Relaxed structures: RhAl3

In RhAl3, one Al atom in 24 (2-fold site) was replaced by Ga or Ge. All runs used one cell of 32 atoms, in which the atoms and the lattice relaxed.

RhAl3 (P42/mnm), relaxed in r2SCAN+rVV10:
{"group": "P4_2/mnm", "cell": {"a": 6.51, "c": 6.341}, "sites": [["Al", "4c", 0, 0.5, 0], ["Al", "8j", 0.1468, 0.1468, 0.2532], ["Rh", "4g", 0.1535, 0.8465, 0]]}

RhAl3 (P42/mnm), relaxed in HISS:
{"group": "P4_2/mnm", "cell": {"a": 6.469, "c": 6.375}, "sites": [["Al", "4c", 0, 0.5, 0], ["Al", "8j", 0.148, 0.148, 0.2505], ["Rh", "4g", 0.1543, 0.8457, 0]]}

Ga substituting for Al (2-fold site) in RhAl3 (P42/mnm), 1 in 24, relaxed in r2SCAN:
{"group": "C2/m", "cell": {"a": 13.022, "b": 12.733, "c": 9.21, "beta": 134.91}, "sites": [["Al", "2b", 0, 0.5, 0], ["Al", "2c", 0, 0, 0.5], ["Al", "2d", 0, 0.5, 0.5], ["Al", "4g", 0, 0.2523, 0], ["Al", "4h", 0, 0.249, 0.5], ["Al", "8j", 0.1011, 0.3746, 0.8504], ["Al", "8j", 0.1064, 0.1285, 0.8561], ["Al", "8j", 0.2483, 0.3746, 0.6469], ["Al", "8j", 0.2494, 0.3767, 0.3531], ["Ga", "2a", 0, 0, 0], ["Rh", "4i", 0.2493, 0.5, 0.845], ["Rh", "4i", 0.2497, 0, 0.8462], ["Rh", "8j", 0.0961, 0.2488, 0.3456]]}

Ga substituting for Al (2-fold site) in RhAl3 (P42/mnm), 1 in 24, relaxed in PBEsol:
{"group": "C2/m", "cell": {"a": 12.969, "b": 12.792, "c": 9.176, "beta": 134.94}, "sites": [["Al", "2b", 0, 0.5, 0], ["Al", "2c", 0, 0, 0.5], ["Al", "2d", 0, 0.5, 0.5], ["Al", "4g", 0, 0.2507, 0], ["Al", "4h", 0, 0.2498, 0.5], ["Al", "8j", 0.1004, 0.3751, 0.8502], ["Al", "8j", 0.1028, 0.1262, 0.8527], ["Al", "8j", 0.2492, 0.3744, 0.6485], ["Al", "8j", 0.2497, 0.3754, 0.3512], ["Ga", "2a", 0, 0, 0], ["Rh", "4i", 0.2491, 0.5, 0.8455], ["Rh", "4i", 0.2498, 0, 0.8468], ["Rh", "8j", 0.0967, 0.2493, 0.3463]]}

Ga substituting for Al (2-fold site) in RhAl3 (P42/mnm), 1 in 24, relaxed in r2SCAN+rVV10:
{"group": "C2/m", "cell": {"a": 13.004, "b": 12.695, "c": 9.2, "beta": 134.92}, "sites": [["Al", "2b", 0, 0.5, 0], ["Al", "2c", 0, 0, 0.5], ["Al", "2d", 0, 0.5, 0.5], ["Al", "4g", 0, 0.2523, 0], ["Al", "4h", 0, 0.2488, 0.5], ["Al", "8j", 0.1014, 0.3743, 0.8507], ["Al", "8j", 0.1061, 0.1285, 0.856], ["Al", "8j", 0.2485, 0.3751, 0.6468], ["Al", "8j", 0.2494, 0.3773, 0.3536], ["Ga", "2a", 0, 0, 0], ["Rh", "4i", 0.2493, 0.5, 0.8453], ["Rh", "4i", 0.2497, 0, 0.8466], ["Rh", "8j", 0.0964, 0.2489, 0.3459]]}

Ga substituting for Al (2-fold site) in RhAl3 (P42/mnm), 1 in 24, relaxed in HSE06:
{"group": "C2/m", "cell": {"a": 12.966, "b": 12.8, "c": 9.167, "beta": 134.91}, "sites": [["Al", "2b", 0, 0.5, 0], ["Al", "2c", 0, 0, 0.5], ["Al", "2d", 0, 0.5, 0.5], ["Al", "4g", 0, 0.2503, 0], ["Al", "4h", 0, 0.2495, 0.5], ["Al", "8j", 0.1015, 0.3746, 0.8513], ["Al", "8j", 0.1045, 0.1268, 0.8542], ["Al", "8j", 0.2487, 0.3744, 0.6474], ["Al", "8j", 0.2494, 0.3754, 0.3518], ["Ga", "2a", 0, 0, 0], ["Rh", "4i", 0.2484, 0.5, 0.8439], ["Rh", "4i", 0.2499, 0, 0.8457], ["Rh", "8j", 0.0957, 0.2491, 0.3453]]}

Ga substituting for Al (2-fold site) in RhAl3 (P42/mnm), 1 in 24, relaxed in HISS:
{"group": "C2/m", "cell": {"a": 12.93, "b": 12.755, "c": 9.143, "beta": 134.91}, "sites": [["Al", "2b", 0, 0.5, 0], ["Al", "2c", 0, 0, 0.5], ["Al", "2d", 0, 0.5, 0.5], ["Al", "4g", 0, 0.2502, 0], ["Al", "4h", 0, 0.2497, 0.5], ["Al", "8j", 0.1017, 0.3746, 0.8515], ["Al", "8j", 0.1037, 0.1263, 0.8535], ["Al", "8j", 0.2489, 0.3743, 0.6477], ["Al", "8j", 0.2495, 0.3751, 0.3514], ["Ga", "2a", 0, 0, 0], ["Rh", "4i", 0.2485, 0.5, 0.8438], ["Rh", "4i", 0.2499, 0, 0.8456], ["Rh", "8j", 0.0956, 0.2493, 0.3452]]}

Ge substituting for Al (2-fold site) in RhAl3 (P42/mnm), 1 in 24, relaxed in r2SCAN:
{"group": "C2/m", "cell": {"a": 12.958, "b": 12.755, "c": 9.184, "beta": 134.59}, "sites": [["Al", "2b", 0, 0.5, 0], ["Al", "2c", 0, 0, 0.5], ["Al", "2d", 0, 0.5, 0.5], ["Al", "4g", 0, 0.2499, 0], ["Al", "4h", 0, 0.246, 0.5], ["Al", "8j", 0.1012, 0.376, 0.353], ["Al", "8j", 0.1075, 0.1213, 0.3543], ["Al", "8j", 0.2489, 0.1205, 0.1572], ["Al", "8j", 0.2497, 0.3702, 0.1394], ["Ge", "2a", 0, 0, 0], ["Rh", "4i", 0.0952, 0, 0.8413], ["Rh", "4i", 0.0983, 0.5, 0.8467], ["Rh", "8j", 0.2499, 0.2526, 0.3457]]}

Ge substituting for Al (2-fold site) in RhAl3 (P42/mnm), 1 in 24, relaxed in PBEsol:
{"group": "C2/m", "cell": {"a": 12.917, "b": 12.8, "c": 9.158, "beta": 134.66}, "sites": [["Al", "2b", 0, 0.5, 0], ["Al", "2c", 0, 0, 0.5], ["Al", "2d", 0, 0.5, 0.5], ["Al", "4g", 0, 0.2486, 0], ["Al", "4h", 0, 0.2468, 0.5], ["Al", "8j", 0.0988, 0.3746, 0.3499], ["Al", "8j", 0.106, 0.1223, 0.3538], ["Al", "8j", 0.2494, 0.1208, 0.1575], ["Al", "8j", 0.2498, 0.3707, 0.141], ["Ge", "2a", 0, 0, 0], ["Rh", "4i", 0.0956, 0, 0.8429], ["Rh", "4i", 0.0988, 0.5, 0.8472], ["Rh", "8j", 0.2498, 0.2521, 0.3465]]}

Ge substituting for Al (2-fold site) in RhAl3 (P42/mnm), 1 in 24, relaxed in r2SCAN+rVV10:
{"group": "C2/m", "cell": {"a": 12.943, "b": 12.71, "c": 9.172, "beta": 134.59}, "sites": [["Al", "2b", 0, 0.5, 0], ["Al", "2c", 0, 0, 0.5], ["Al", "2d", 0, 0.5, 0.5], ["Al", "4g", 0, 0.2504, 0], ["Al", "4h", 0, 0.2465, 0.5], ["Al", "8j", 0.1017, 0.3767, 0.3537], ["Al", "8j", 0.1076, 0.121, 0.3543], ["Al", "8j", 0.2489, 0.1206, 0.1575], ["Al", "8j", 0.2499, 0.3693, 0.1386], ["Ge", "2a", 0, 0, 0], ["Rh", "4i", 0.0954, 0, 0.8418], ["Rh", "4i", 0.0987, 0.5, 0.8472], ["Rh", "8j", 0.2499, 0.2528, 0.3461]]}

Ge substituting for Al (2-fold site) in RhAl3 (P42/mnm), 1 in 24, relaxed in HSE06:
{"group": "C2/m", "cell": {"a": 12.9, "b": 12.824, "c": 9.144, "beta": 134.62}, "sites": [["Al", "2b", 0, 0.5, 0], ["Al", "2c", 0, 0, 0.5], ["Al", "2d", 0, 0.5, 0.5], ["Al", "4g", 0, 0.2475, 0], ["Al", "4h", 0, 0.2465, 0.5], ["Al", "8j", 0.0994, 0.3745, 0.3498], ["Al", "8j", 0.107, 0.122, 0.3548], ["Al", "8j", 0.2493, 0.1209, 0.1562], ["Al", "8j", 0.2497, 0.3716, 0.1416], ["Ge", "2a", 0, 0, 0], ["Rh", "4i", 0.0946, 0, 0.8412], ["Rh", "4i", 0.0978, 0.5, 0.8459], ["Rh", "8j", 0.25, 0.2519, 0.3454]]}

Ge substituting for Al (2-fold site) in RhAl3 (P42/mnm), 1 in 24, relaxed in HISS:
{"group": "C2/m", "cell": {"a": 12.856, "b": 12.791, "c": 9.11, "beta": 134.55}, "sites": [["Al", "2a", 0, 0, 0], ["Al", "2c", 0, 0, 0.5], ["Al", "2d", 0, 0.5, 0.5], ["Al", "4g", 0, 0.2519, 0], ["Al", "4h", 0, 0.2529, 0.5], ["Al", "8j", 0.0996, 0.1255, 0.3503], ["Al", "8j", 0.1066, 0.3776, 0.3537], ["Al", "8j", 0.2486, 0.3805, 0.158], ["Al", "8j", 0.2498, 0.1279, 0.1416], ["Ge", "2b", 0, 0.5, 0], ["Rh", "4i", 0.0944, 0.5, 0.8407], ["Rh", "4i", 0.0978, 0, 0.8458], ["Rh", "8j", 0.25, 0.2475, 0.3452]]}
